Relaxed structures: amorphous SiO2/HfO2 with an oxide layer of 75% Ba and 25% Nd

Each slab has the added oxide between SiO2 below and HfO2 above. Learned potentials melted, quenched and relaxed it. DFT then relaxed only its middle, for up to 12 steps.

A slab (Ba6Hf24Nd2O105Si24), relaxed in r2SCAN:
161
Lattice="10.5 0 0 0 10.5 0 0 0 30" pbc="T T F"
O 7.371 4.934 5.48
O 4.651 5.591 5.452
O 1.428 1.684 5.727
O 9.384 2.866 5.722
O 2.756 3.813 5.688
O 6.246 7.569 5.667
O 9.777 0.232 5.991
Si 6.162 5.963 5.969
O 4.251 1.66 6.154
Si 10.389 1.69 6.295
O 6.855 2.518 6.332
Si 8.045 3.649 6.308
Si 3.29 5.213 6.271
O 2.093 6.323 6.283
O 6.211 10.37 6.293
Si 2.782 2.344 6.376
O 8.3 8.687 6.44
O 0.492 8.458 6.63
Si 6.706 8.83 6.612
Si 5.757 1.38 6.767
Si 9.676 9.382 6.875
Si 1.117 7.121 7.321
O 6.214 5.723 7.574
O 8.59 4.231 7.748
O 3.717 4.89 7.801
O 10.267 6.33 7.807
O 10.495 1.789 7.927
O 2.528 2.356 7.995
O 6.161 8.542 8.109
O 5.701 1.542 8.38
O 9.468 9.701 8.446
O 0.676 4.146 8.612
Si 9.78 4.975 8.573
Si 5.046 5.304 8.606
O 2.06 7.514 8.593
Si 1.121 2.605 8.769
O 3.877 9.644 9.009
Si 5.015 8.419 9.266
O 4.863 6.76 9.449
O 5.442 3.993 9.531
Si 5.795 2.391 9.736
O 9.169 5.338 10.022
Si 9.647 9.38 9.993
Si 1.75 7.849 10.188
O 1.222 1.992 10.256
O 0.731 9.17 10.281
O 7.258 2.249 10.431
O 8.943 7.959 10.416
Si 4.206 10.41 10.463
O 4.769 1.457 10.593
O 8.892 0.093 10.729
O 0.791 6.617 10.707
O 5.408 9.225 10.703
Si 9.693 6.584 10.972
O 2.971 7.997 11.16
O 2.919 0.18 11.449
Si 7.996 1.229 11.457
Si 1.797 1.402 11.681
Ba 6.704 7.14 12.25
O 6.911 0.491 12.403
O 9.043 2.052 12.422
O 0.624 0.514 12.481
O 9.336 6.377 12.484
O 2.296 2.583 12.596
Ba 0.173 4.259 13.325
O 6.855 5.049 13.407
Si 9.924 1.099 13.472
Ba 2.074 8.912 13.546
Si 7.207 10.351 13.913
O 8.907 10.441 14.005
O 6.845 8.811 14.076
Ba 4.087 2.093 14.442
O 0.089 1.892 14.655
Si 7.375 4.839 14.871
O 6.44 0.763 14.978
O 8.623 3.821 15.161
O 2.631 0.354 15.573
O 6.101 4.195 15.717
O 0.799 4.949 15.707
O 2.504 7.899 15.697
O 3.728 5.465 15.791
O 8.001 6.067 15.783
Si 4.799 4.62 16.605
Hf 9.562 4.963 16.702
Hf 2.044 6.262 16.686
Ba 7.714 8.378 16.715
Nd 0.63 1.18 16.828
O 4.186 3.116 16.885
Ba 7.036 2.049 17.066
O 10.491 6.955 17.162
Nd 3.596 9.426 17.171
O 9.64 3.023 17.615
O 5.487 8.256 17.907
O 9.546 10.2 17.882
O 5.255 5.24 18.016
O 5.294 0.432 18.267
O 1.691 10.013 18.333
O 1.901 2.063 18.449
O 2.319 4.882 18.353
O 2.328 7.468 18.401
O 8.86 5.192 18.586
Hf 0.42 8.342 18.655
Hf 3.478 3.165 18.823
O 5.533 3.005 19.343
O 8.941 8.199 19.297
O 7.777 1.565 19.631
Hf 9.232 3.193 19.63
Hf 5.494 8.293 19.831
Hf 8.953 10.385 19.869
Hf 1.783 0.678 20.016
O 10.383 1.505 19.996
Hf 5.679 5.081 19.978
Hf 2.35 6.043 20.005
Hf 5.558 1.054 20.061
O 6.897 6.771 20.109
O 0.466 6.886 20.111
Hf 8.925 6.335 20.181
O 4.232 6.761 20.166
O 3.576 1.657 20.272
O 0.094 4.292 20.54
O 7.541 4.282 20.545
O 3.684 4.385 20.507
O 0.358 9.584 20.491
O 4.025 9.575 20.457
O 7.026 9.687 20.463
O 5.532 0.313 22.144
O 9.041 0.316 22.142
O 2.038 5.563 22.146
O 5.535 5.564 22.146
O 9.039 5.567 22.144
O 2.038 0.315 22.15
O 2.036 3.041 22.34
O 5.533 3.043 22.335
O 9.035 3.045 22.337
O 2.038 8.29 22.338
O 5.534 8.292 22.342
O 9.038 8.296 22.338
Hf 0.285 4.161 22.63
Hf 3.784 4.162 22.631
Hf 7.285 4.161 22.63
Hf 0.289 9.412 22.631
Hf 3.785 9.411 22.635
Hf 7.286 9.41 22.629
Hf 2.035 1.577 23.732
Hf 5.534 1.576 23.725
Hf 9.035 1.575 23.725
Hf 2.036 6.826 23.729
Hf 5.535 6.825 23.73
Hf 9.037 6.828 23.726
O 0.286 0.287 24.102
O 3.787 0.288 24.104
O 7.287 0.286 24.095
O 0.286 5.538 24.098
O 3.785 5.536 24.102
O 7.287 5.537 24.098
O 0.283 2.728 24.155
O 3.785 2.729 24.157
O 7.283 2.726 24.151
O 0.286 7.979 24.156
O 3.784 7.978 24.162
O 7.286 7.977 24.155

A slab (Ba6Hf24Nd2O105Si24), relaxed in r2SCAN:
161
Lattice="10.5 0 0 0 10.5 0 0 0 30" pbc="T T F"
O 0.847 8.879 5.305
O 0.932 1.259 5.521
O 0.265 6.257 5.632
O 2.784 7.264 5.647
Si 1.23 7.497 6.075
O 1.045 3.868 6.226
Si 0.783 10.255 6.156
O 8.918 4.305 6.294
O 5.348 8.243 6.257
O 4.71 5.647 6.385
Si 10.377 4.962 6.539
Si 4.135 7.156 6.504
Si 1.398 2.364 6.65
O 9.794 10.191 6.752
O 8.168 1.87 6.875
O 4.761 0.127 7.041
O 2.973 2.084 6.951
O 6.418 3.913 7.072
Si 7.937 3.423 7.249
O 2.071 10.156 7.174
Si 5.804 9.42 7.325
O 7.31 9.97 7.257
Si 8.584 0.428 7.499
Si 3.33 0.616 7.581
Si 5.347 4.935 7.701
O 1.03 7.616 7.705
O 0.608 2.029 8.031
O 10.328 5.417 8.101
O 3.703 7.353 8.063
O 4.253 4.157 8.61
O 5.888 6.121 8.723
O 8.192 3.64 8.822
O 5.713 8.797 8.829
Si 0.256 6.779 8.87
O 9.165 0.664 9.021
Si 4.938 7.411 9.119
O 3.46 0.611 9.188
Si 0.05 1.343 9.357
O 9.871 8.037 9.492
O 0.772 0.036 9.968
Si 4.327 3.853 10.201
O 1.184 6.359 10.183
O 10.216 2.57 10.322
Si 8.714 3.386 10.389
Si 10.326 9.284 10.485
Si 3.873 0.993 10.714
O 5.515 1.045 10.71
O 3.375 2.615 10.657
O 5.841 3.637 10.661
O 4.541 7.467 10.659
O 7.849 2.218 11.15
O 3.7 5.046 11.103
O 9.039 4.59 11.341
O 9.038 9.751 11.351
Si 6.273 2.252 11.497
O 0.916 8.655 11.512
Si 1.301 7.132 11.636
Ba 1.192 3.892 11.844
Si 4.168 6.42 11.846
O 3.35 0.277 12.012
O 8.241 7.31 12.19
O 2.713 6.969 12.377
Si 8.347 8.943 12.591
O 0.316 6.372 12.697
O 5.811 2.446 13.005
O 5.175 6.454 13.035
Si 9.391 6.932 13.302
O 7.131 9.553 13.358
O 9.58 8.553 13.706
Ba 4.651 9.175 13.661
Ba 6.873 4.669 13.924
O 1.391 2.949 14.054
O 9.007 6.066 14.561
Ba 3.844 2.179 14.747
Nd 10.385 1.868 15.278
O 8.164 2.723 15.39
Ba 1.04 5.437 15.515
O 4.437 4.68 15.621
O 6.183 0.847 15.877
O 3.046 7.106 15.878
O 3.564 10.19 15.921
Ba 8.108 8.5 16.011
Si 4.269 6.109 16.318
Si 7.475 1.679 16.404
O 5.588 7.048 16.447
O 0.762 0.013 16.45
O 0.503 7.701 16.706
Hf 2.173 8.967 16.729
O 8.646 0.565 16.765
O 0.536 3.323 16.809
Nd 5.102 0.199 17.792
O 6.825 2.401 17.8
O 4.069 5.642 18.03
Hf 10.264 0.285 18.24
O 4.084 2.332 18.19
O 3.779 8.668 18.165
O 6.567 8.903 18.172
O 1.373 5.586 18.27
O 6.607 5.524 18.37
O 9.379 5.555 18.369
O 9.233 8.912 18.375
O 9.387 2.163 18.532
Hf 5.475 3.844 18.583
Hf 5.511 7.269 18.594
Hf 0.115 3.848 18.666
Hf 0.128 7.269 18.677
O 1.296 9.255 18.684
O 1.33 1.408 18.945
O 6.765 0.399 19.741
Hf 2.873 2.123 19.818
Hf 2.726 5.542 19.781
Hf 7.95 2.013 19.88
Hf 8.014 5.551 19.894
Hf 2.818 8.874 19.945
Hf 7.861 9.124 19.856
O 1.654 3.81 20.022
O 6.788 3.693 20.079
O 6.841 7.315 20.136
O 3.758 0.241 20.207
O 4.18 3.953 20.231
O 1.595 7.224 20.153
O 9.317 0.233 20.292
O 4.146 7.248 20.277
O 9.323 3.881 20.38
O 9.344 7.255 20.356
O 2.931 2.052 21.984
O 8.178 2.05 21.981
O 2.926 5.544 21.986
O 8.176 5.544 21.988
O 2.93 9.043 21.988
O 8.178 9.041 21.986
O 0.204 2.046 22.181
O 5.455 2.045 22.176
O 0.202 5.545 22.189
O 5.453 5.544 22.183
O 0.204 9.043 22.184
O 5.454 9.044 22.181
Hf 4.342 0.295 22.47
Hf 9.592 0.295 22.468
Hf 4.338 3.794 22.469
Hf 9.589 3.795 22.473
Hf 4.339 7.292 22.47
Hf 9.589 7.294 22.476
Hf 1.676 2.046 23.568
Hf 6.926 2.046 23.565
Hf 1.675 5.543 23.573
Hf 6.924 5.543 23.571
Hf 1.675 9.043 23.571
Hf 6.924 9.043 23.569
O 2.969 0.297 23.94
O 8.218 0.297 23.935
O 2.967 3.794 23.943
O 8.218 3.793 23.945
O 2.966 7.294 23.941
O 8.216 7.295 23.946
O 0.529 0.296 23.994
O 5.779 0.296 23.994
O 0.526 3.793 24
O 5.777 3.793 23.994
O 0.526 7.297 24.004
O 5.776 7.295 23.997
